Relaxed surfaces of NiPt7 (Fm-3m)

Miller indices refer to the conventional cell with roughly a = 7.9 Å. A slab's termination, or an adsorbate's site, needn't be the most stable one. Unless it was free, the lattice is the bulk crystal's, which may come from another functional.

A (111) slab (2 Ni and 14 Pt atoms, net moment 0.1 μB), relaxed in RPBE with the first 8 atoms held:
16
Lattice="5.5803 0 0 -2.7901 4.8326 0 0 0 21.0888" pbc="T T F"
Pt 0 3.222 5.83
Pt 1.411 0.815 5.88
Pt 4.169 0.815 5.88
Pt 2.79 3.203 5.88
Pt 0 1.611 8.15
Ni 2.79 1.611 8.15
Pt -1.395 4.027 8.15
Pt 1.395 4.027 8.15
Pt 0 0 10.437
Pt 2.79 0.002 10.408
Pt 1.396 2.416 10.408
Pt 4.184 2.416 10.408
Pt 1.395 0.806 12.718
Pt 4.185 0.806 12.718
Ni 0 3.222 12.658
Pt 2.79 3.221 12.718

A (111) slab with H added as an adsorbate (1 H, 6 Ni and 42 Pt atoms, net moment 1.2 μB), relaxed in RPBE with the first 24 atoms held:
49
Lattice="0 9.6653 0 -8.3704 4.8326 0 0 0 21.0888" pbc="T T F"
Pt -5.58 3.222 5.83
Pt 0 3.222 5.83
Pt -2.79 8.054 5.83
Pt -1.411 0.815 5.88
Pt -2.79 3.203 5.88
Pt -6.959 5.648 5.88
Pt -4.202 5.648 5.88
Pt -1.379 5.648 5.88
Pt -5.58 8.035 5.88
Pt 0 8.035 5.88
Pt -6.992 10.48 5.88
Pt -4.169 10.48 5.88
Ni -2.79 1.611 8.15
Pt 0 1.611 8.15
Pt -6.975 4.027 8.15
Pt -4.185 4.027 8.15
Pt -1.395 4.027 8.15
Ni -5.58 6.444 8.15
Pt -2.79 6.444 8.15
Ni 0 6.444 8.15
Pt -6.975 8.86 8.15
Pt -4.185 8.86 8.15
Pt -1.395 8.86 8.15
Pt -5.58 11.276 8.15
Pt -0.008 0.004 10.445
Pt -4.182 2.414 10.423
Pt -1.399 2.414 10.423
Pt -5.582 4.834 10.403
Pt -2.79 4.824 10.445
Pt -6.973 7.25 10.403
Pt -4.186 7.247 10.403
Pt -1.395 7.247 10.403
Pt -8.369 9.667 10.403
Pt -5.572 9.67 10.445
Pt -2.79 9.67 10.423
Pt -6.977 12.082 10.403
Ni -5.612 3.24 12.654
Pt -6.964 5.635 12.72
Pt -4.188 5.649 12.72
Pt -1.393 5.649 12.72
Pt -5.589 8.047 12.72
Ni -2.79 8.018 12.654
Ni -8.339 8.073 12.654
Pt -6.986 10.467 12.72
Pt -8.362 12.879 12.72
Pt -1.357 0.783 12.766
Pt -2.79 3.266 12.766
Pt -4.223 10.449 12.766
H -2.79 1.611 13.646

A (111) slab with H added as an adsorbate (1 H, 6 Ni and 42 Pt atoms, net moment 1.3 μB), relaxed in RPBE with the first 24 atoms held:
49
Lattice="0 9.6653 0 -8.3704 4.8326 0 0 0 21.0888" pbc="T T F"
Pt -5.58 3.222 5.83
Pt 0 3.222 5.83
Pt -2.79 8.054 5.83
Pt -1.411 0.815 5.88
Pt -2.79 3.203 5.88
Pt -6.959 5.648 5.88
Pt -4.202 5.648 5.88
Pt -1.379 5.648 5.88
Pt -5.58 8.035 5.88
Pt 0 8.035 5.88
Pt -6.992 10.48 5.88
Pt -4.169 10.48 5.88
Ni -2.79 1.611 8.15
Pt 0 1.611 8.15
Pt -6.975 4.027 8.15
Pt -4.185 4.027 8.15
Pt -1.395 4.027 8.15
Ni -5.58 6.444 8.15
Pt -2.79 6.444 8.15
Ni 0 6.444 8.15
Pt -6.975 8.86 8.15
Pt -4.185 8.86 8.15
Pt -1.395 8.86 8.15
Pt -5.58 11.276 8.15
Pt -4.181 2.416 10.406
Pt -1.39 2.419 10.41
Pt -5.579 4.834 10.404
Pt -2.793 4.838 10.434
Pt 0 4.835 10.416
Pt -6.974 7.249 10.416
Pt -4.193 7.259 10.421
Pt -1.394 7.25 10.404
Pt -2.789 9.67 10.406
Pt -6.971 12.07 10.421
Pt -8.368 14.494 10.434
Pt -5.585 9.663 10.453
Pt -1.389 0.807 12.72
Ni -5.574 3.225 12.659
Pt -2.786 3.227 12.72
Ni -0.03 3.204 12.673
Pt -6.972 5.61 12.715
Pt -4.186 5.635 12.72
Pt -1.418 5.655 12.715
Ni -2.785 8.06 12.659
Pt -0.003 8.055 12.72
Pt -4.163 10.484 12.712
Pt -5.556 8.023 12.77
Pt -6.991 10.508 12.77
H -6.876 8.918 13.598

A (111) slab with H added as an adsorbate (1 H, 6 Ni and 42 Pt atoms, net moment 1.2 μB), relaxed in RPBE with the first 24 atoms held:
49
Lattice="0 9.6653 0 -8.3704 4.8326 0 0 0 21.0888" pbc="T T F"
Pt -5.58 3.222 5.83
Pt 0 3.222 5.83
Pt -2.79 8.054 5.83
Pt -1.411 0.815 5.88
Pt -2.79 3.203 5.88
Pt -6.959 5.648 5.88
Pt -4.202 5.648 5.88
Pt -1.379 5.648 5.88
Pt -5.58 8.035 5.88
Pt 0 8.035 5.88
Pt -6.992 10.48 5.88
Pt -4.169 10.48 5.88
Ni -2.79 1.611 8.15
Pt 0 1.611 8.15
Pt -6.975 4.027 8.15
Pt -4.185 4.027 8.15
Pt -1.395 4.027 8.15
Ni -5.58 6.444 8.15
Pt -2.79 6.444 8.15
Ni 0 6.444 8.15
Pt -6.975 8.86 8.15
Pt -4.185 8.86 8.15
Pt -1.395 8.86 8.15
Pt -5.58 11.276 8.15
Pt -1.398 2.416 10.403
Pt -5.58 4.839 10.425
Pt -0.007 4.832 10.406
Pt -6.975 7.245 10.419
Pt -4.186 7.245 10.419
Pt -1.392 7.249 10.403
Pt -5.58 9.663 10.434
Pt -2.783 9.664 10.406
Pt -6.976 12.08 10.405
Pt -4.184 12.08 10.405
Pt -8.355 4.84 10.453
Pt -2.806 4.84 10.453
Pt -2.775 3.203 12.715
Ni -0.006 3.222 12.657
Pt -1.398 5.63 12.722
Pt -0.015 8.035 12.715
Pt -5.58 8.081 12.708
Ni -2.784 8.055 12.657
Pt -6.983 10.468 12.719
Pt -4.178 10.468 12.719
Pt -1.392 10.463 12.722
Ni -5.58 12.833 12.651
Pt -6.997 5.614 12.791
Pt -4.163 5.614 12.791
H -5.58 5.662 13.833

A (111) slab with S added as an adsorbate (6 Ni, 42 Pt and 1 S atoms, net moment 1.4 μB), relaxed in RPBE with the first 24 atoms held:
49
Lattice="0 9.6653 0 -8.3704 4.8326 0 0 0 21.0888" pbc="T T F"
Pt -5.58 3.222 5.83
Pt 0 3.222 5.83
Pt -2.79 8.054 5.83
Pt -1.411 0.815 5.88
Pt -2.79 3.203 5.88
Pt -6.959 5.648 5.88
Pt -4.202 5.648 5.88
Pt -1.379 5.648 5.88
Pt -5.58 8.035 5.88
Pt 0 8.035 5.88
Pt -6.992 10.48 5.88
Pt -4.169 10.48 5.88
Ni -2.79 1.611 8.15
Pt 0 1.611 8.15
Pt -6.975 4.027 8.15
Pt -4.185 4.027 8.15
Pt -1.395 4.027 8.15
Ni -5.58 6.444 8.15
Pt -2.79 6.444 8.15
Ni 0 6.444 8.15
Pt -6.975 8.86 8.15
Pt -4.185 8.86 8.15
Pt -1.395 8.86 8.15
Pt -5.58 11.276 8.15
Pt -4.18 2.413 10.436
Pt -1.401 2.413 10.436
Pt -5.586 4.834 10.396
Pt -4.184 7.243 10.396
Pt -1.396 7.243 10.396
Pt -6.971 7.253 10.396
Pt -8.365 9.667 10.396
Pt -2.79 9.672 10.436
Pt -6.98 12.086 10.396
Pt -0.027 0.015 10.472
Pt -2.79 4.802 10.472
Pt -5.554 9.681 10.472
Ni -5.629 3.25 12.633
Ni -2.79 7.998 12.633
Ni -8.322 8.082 12.633
Pt -6.94 5.624 12.721
Pt -4.19 5.676 12.721
Pt -1.39 5.676 12.721
Pt -5.611 8.031 12.721
Pt -7.011 10.456 12.721
Pt -8.34 12.864 12.721
Pt -1.3 0.751 12.818
Pt -2.79 3.331 12.818
Pt -4.28 10.416 12.818
S -2.79 1.611 14.31

A (111) slab with S added as an adsorbate (6 Ni, 42 Pt and 1 S atoms, net moment 2.5 μB), relaxed in RPBE with the first 24 atoms held:
49
Lattice="0 9.6653 0 -8.3704 4.8326 0 0 0 21.0888" pbc="T T F"
Pt -5.58 3.222 5.83
Pt 0 3.222 5.83
Pt -2.79 8.054 5.83
Pt -1.411 0.815 5.88
Pt -2.79 3.203 5.88
Pt -6.959 5.648 5.88
Pt -4.202 5.648 5.88
Pt -1.379 5.648 5.88
Pt -5.58 8.035 5.88
Pt 0 8.035 5.88
Pt -6.992 10.48 5.88
Pt -4.169 10.48 5.88
Ni -2.79 1.611 8.15
Pt 0 1.611 8.15
Pt -6.975 4.027 8.15
Pt -4.185 4.027 8.15
Pt -1.395 4.027 8.15
Ni -5.58 6.444 8.15
Pt -2.79 6.444 8.15
Ni 0 6.444 8.15
Pt -6.975 8.86 8.15
Pt -4.185 8.86 8.15
Pt -1.395 8.86 8.15
Pt -5.58 11.276 8.15
Pt -4.189 2.422 10.396
Pt -1.395 2.41 10.418
Pt -5.606 4.842 10.447
Pt -2.795 4.835 10.423
Pt 0 4.808 10.43
Pt -6.975 7.242 10.418
Pt -1.388 7.244 10.399
Pt -4.181 7.254 10.396
Pt -5.575 9.668 10.423
Pt -2.765 9.675 10.447
Pt -6.982 12.077 10.399
Pt 0 0.007 10.462
Ni -5.571 3.217 12.66
Pt -2.836 3.253 12.701
Ni 0 3.322 12.723
Pt -4.142 5.665 12.721
Pt -1.397 5.652 12.721
Ni -2.799 8.049 12.66
Pt 0 8.019 12.707
Pt -5.535 8.085 12.701
Pt -6.973 10.485 12.721
Pt -4.228 10.498 12.721
Pt -6.863 5.597 12.808
Pt -1.508 10.429 12.808
S 0 1.755 14.199

A (111) slab with H added as an adsorbate (1 H, 2 Ni and 14 Pt atoms, net moment 0.6 μB), relaxed in RPBE with the first 8 atoms held:
17
Lattice="5.5803 0 0 -2.7901 4.8326 0 0 0 21.0888" pbc="T T F"
Pt 0 3.222 5.83
Pt 1.411 0.815 5.88
Pt 4.169 0.815 5.88
Pt 2.79 3.203 5.88
Pt 0 1.611 8.15
Ni 2.79 1.611 8.15
Pt -1.395 4.027 8.15
Pt 1.395 4.027 8.15
Pt 2.79 0.003 10.412
Pt 1.398 2.415 10.412
Pt 4.182 2.415 10.412
Pt 0 0 10.463
Ni 0 3.222 12.645
Pt 1.371 0.791 12.759
Pt 4.209 0.791 12.759
Pt 2.79 3.25 12.759
H 2.79 1.611 13.654

A (111) slab with H added as an adsorbate (1 H, 2 Ni and 14 Pt atoms, net moment 0.8 μB), relaxed in RPBE with the first 8 atoms held:
17
Lattice="5.5803 0 0 -2.7901 4.8326 0 0 0 21.0888" pbc="T T F"
Pt 0 3.222 5.83
Pt 1.411 0.815 5.88
Pt 4.169 0.815 5.88
Pt 2.79 3.203 5.88
Pt 0 1.611 8.15
Ni 2.79 1.611 8.15
Pt -1.395 4.027 8.15
Pt 1.395 4.027 8.15
Pt 0 0.008 10.443
Pt 2.79 0 10.437
Pt 1.396 2.414 10.408
Pt 4.184 2.414 10.408
Ni 0 3.248 12.664
Pt 2.79 3.219 12.699
Pt 1.424 0.795 12.773
Pt 4.156 0.795 12.773
H 0 1.497 13.616

A (111) slab with H added as an adsorbate (1 H, 2 Ni and 14 Pt atoms, net moment 0.6 μB), relaxed in RPBE with the first 8 atoms held:
17
Lattice="5.5803 0 0 -2.7901 4.8326 0 0 0 21.0888" pbc="T T F"
Pt 0 3.222 5.83
Pt 1.411 0.815 5.88
Pt 4.169 0.815 5.88
Pt 2.79 3.203 5.88
Pt 0 1.611 8.15
Ni 2.79 1.611 8.15
Pt -1.395 4.027 8.15
Pt 1.395 4.027 8.15
Pt -1.38 2.4 10.424
Pt 1.411 2.407 10.404
Pt 0.022 4.828 10.424
Pt 0 0 10.457
Ni 0.039 3.199 12.649
Pt 1.44 0.775 12.704
Pt 2.839 3.198 12.704
Pt 4.229 0.78 12.858
H 4.2 0.797 14.415

A (111) slab with OH added as an adsorbate (1 H, 2 Ni, 1 O and 14 Pt atoms), relaxed in RPBE with the first 8 atoms held:
18
Lattice="5.5803 0 0 -2.7901 4.8326 0 0 0 21.0888" pbc="T T F"
Pt 0 3.222 5.83
Pt 1.411 0.815 5.88
Pt 4.169 0.815 5.88
Pt 2.79 3.203 5.88
Pt 0 1.611 8.15
Ni 2.79 1.611 8.15
Pt -1.395 4.027 8.15
Pt 1.395 4.027 8.15
Pt 1.377 2.385 10.378
Pt 4.168 2.411 10.406
Pt 2.766 4.827 10.403
Pt 0.024 4.797 10.497
Pt 2.615 3.241 12.643
Pt 1.327 0.75 12.66
Pt 4.069 0.851 12.789
Ni -0.106 3.246 12.839
O -0.725 2.155 14.377
H 0.023 1.693 14.803

A (111) slab with OH added as an adsorbate (1 H, 2 Ni, 1 O and 14 Pt atoms, net moment 0.1 μB), relaxed in RPBE with the first 8 atoms held:
18
Lattice="5.5803 0 0 -2.7901 4.8326 0 0 0 21.0888" pbc="T T F"
Pt 0 3.222 5.83
Pt 1.411 0.815 5.88
Pt 4.169 0.815 5.88
Pt 2.79 3.203 5.88
Pt 0 1.611 8.15
Ni 2.79 1.611 8.15
Pt -1.395 4.027 8.15
Pt 1.395 4.027 8.15
Pt 2.747 0.022 10.385
Pt 5.554 0.015 10.402
Pt 4.144 2.443 10.385
Pt 1.343 2.447 10.523
Pt 4.123 0.841 12.626
Pt 1.323 0.909 12.737
Ni 0.004 3.219 12.744
Pt 2.665 3.233 12.737
O -1.301 3.973 14.095
H -1.382 4.02 15.063

A (111) slab with OH added as an adsorbate (1 H, 2 Ni, 1 O and 14 Pt atoms, net moment 0.3 μB), relaxed in RPBE with the first 8 atoms held:
18
Lattice="5.5803 0 0 -2.7901 4.8326 0 0 0 21.0888" pbc="T T F"
Pt 0 3.222 5.83
Pt 1.411 0.815 5.88
Pt 4.169 0.815 5.88
Pt 2.79 3.203 5.88
Pt 0 1.611 8.15
Ni 2.79 1.611 8.15
Pt -1.395 4.027 8.15
Pt 1.395 4.027 8.15
Pt 1.393 2.333 10.374
Pt 4.187 2.333 10.374
Pt 2.79 4.76 10.432
Pt 0 4.787 10.551
Ni 0 3.032 12.532
Pt 2.79 2.94 12.643
Pt 1.42 0.515 12.83
Pt 4.16 0.515 12.83
O 0 0.712 14.457
H 0 1.641 14.757

A (111) slab (4 Ni and 28 Pt atoms, net moment 0.7 μB), relaxed in r2SCAN with the first 16 atoms held:
32
Lattice="5.5056 0 0 -2.7528 4.768 0 0 0 30.065" pbc="T T F"
Pt 0 1.589 11.637
Ni 2.753 1.589 11.637
Pt -1.376 3.973 11.637
Pt 1.376 3.973 11.637
Pt 0 0 13.901
Pt 2.753 0 13.901
Pt -1.376 2.384 13.901
Pt 1.376 2.384 13.901
Pt 1.376 0.795 16.164
Pt 4.129 0.795 16.164
Ni 0 3.179 16.164
Pt 2.753 3.179 16.164
Pt 0 1.589 18.428
Pt 2.753 1.589 18.428
Pt -1.376 3.973 18.428
Pt 1.376 3.973 18.428
Ni 0 0 7.134
Pt -1.375 2.385 7.1
Pt 1.375 2.385 7.1
Pt 0 4.767 7.1
Pt 1.377 0.795 9.385
Pt 4.129 0.795 9.385
Pt 0 3.179 9.37
Pt 2.753 3.178 9.385
Pt -1.375 2.385 20.667
Pt 1.375 2.385 20.667
Pt 0 4.767 20.667
Ni 0 0 20.778
Pt 1.358 0.784 22.921
Pt 4.148 0.784 22.921
Pt 2.753 3.2 22.921
Pt 0 3.179 22.968

A (331) slab (6 Ni and 42 Pt atoms, net moment 1.1 μB), relaxed in r2SCAN with the first 24 atoms held:
48
Lattice="5.5056 0 0 2.7528 12.047 0 0 0 25.8665" pbc="T T F"
Pt 1.376 2.878 10.694
Pt 4.129 2.878 10.694
Pt 2.753 8.902 10.694
Ni 5.506 8.902 10.694
Pt 2.753 5.104 11.589
Pt 5.506 5.104 11.589
Pt 4.129 11.127 11.589
Pt 6.882 11.127 11.589
Pt 2.753 1.306 12.485
Ni 5.506 1.306 12.485
Pt 4.129 7.329 12.485
Pt 6.882 7.329 12.485
Pt 1.376 3.531 13.381
Pt 4.129 3.531 13.381
Pt 2.753 9.555 13.381
Pt 5.506 9.555 13.381
Ni 2.753 5.757 14.277
Pt 5.506 5.757 14.277
Pt 4.129 11.78 14.277
Pt 6.882 11.78 14.277
Pt 2.753 1.959 15.173
Pt 5.506 1.959 15.173
Pt 4.129 7.982 15.173
Pt 6.882 7.982 15.173
Pt 2.753 0.134 7.34
Ni 5.519 0.165 7.455
Pt 1.395 2.396 8.034
Pt 4.132 2.384 8.032
Ni 2.748 4.545 8.919
Pt 5.507 4.554 8.892
Pt 4.148 10.449 8.942
Pt 6.898 10.472 8.917
Pt 4.115 6.686 9.77
Pt 6.862 6.717 9.782
Pt 2.754 0.685 9.866
Pt 5.508 0.695 9.867
Pt 1.399 4.195 16.048
Pt 2.753 10.159 15.983
Ni 5.506 10.18 16.031
Pt 4.109 4.193 16.05
Pt 1.389 0.365 16.937
Pt 4.117 0.365 16.937
Pt 2.754 6.316 16.958
Pt 5.507 6.298 17.004
Pt 4.139 8.459 17.843
Pt 6.874 8.458 17.844
Pt 2.752 10.702 18.537
Pt 5.505 10.678 18.462
